Relaxed crystal structures

Co3Ru4 (R-3m), relaxed in r2SCAN:
{"group": "R-3m", "cell": {"a": 4.223, "c": 18.024}, "sites": [["Ru", "6c", 0, 0, 0.1422], ["Ru", "6c", 0, 0, 0.4237], ["Co", "3a", 0, 0, 0], ["Co", "6c", 0, 0, 0.2868]]}

Co3Ru4 (R-3m), relaxed in r2SCAN:
{"group": "R-3m", "cell": {"a": 2.648, "c": 43.295}, "sites": [["Ru", "6c", 0, 0, 0.1911], ["Ru", "6c", 0, 0, 0.2855], ["Co", "3a", 0, 0, 0], ["Co", "6c", 0, 0, 0.0946]]}

Co3Os4 (R-3m), relaxed in r2SCAN:
{"group": "R-3m", "cell": {"a": 4.225, "c": 18.464}, "sites": [["Os", "6c", 0, 0, 0.1625], ["Os", "6c", 0, 0, 0.4301], ["Co", "3a", 0, 0, 0], ["Co", "6c", 0, 0, 0.2978]]}

Fe4Ir3 (C2/m), relaxed in r2SCAN:
{"group": "C2/m", "cell": {"a": 8.832, "b": 4.127, "c": 5.084, "beta": 92.65}, "sites": [["Fe", "4i", 0.1386, 0, 0.5646], ["Fe", "4i", 0.4215, 0, 0.7044], ["Ir", "2a", 0, 0, 0], ["Ir", "4i", 0.2961, 0, 0.1589]]}

Fe4Rh3 (R-3m), relaxed in r2SCAN:
{"group": "R-3m", "cell": {"a": 4.252, "c": 17.738}, "sites": [["Fe", "6c", 0, 0, 0.1429], ["Fe", "6c", 0, 0, 0.4308], ["Rh", "3a", 0, 0, 0], ["Rh", "6c", 0, 0, 0.2811]]}

Fe4Rh3 (C2/m), relaxed in r2SCAN:
{"group": "C2/m", "cell": {"a": 8.908, "b": 4.156, "c": 4.983, "beta": 93.44}, "sites": [["Fe", "4i", 0.1389, 0, 0.5688], ["Fe", "4i", 0.425, 0, 0.7104], ["Rh", "2a", 0, 0, 0], ["Rh", "4i", 0.295, 0, 0.164]]}
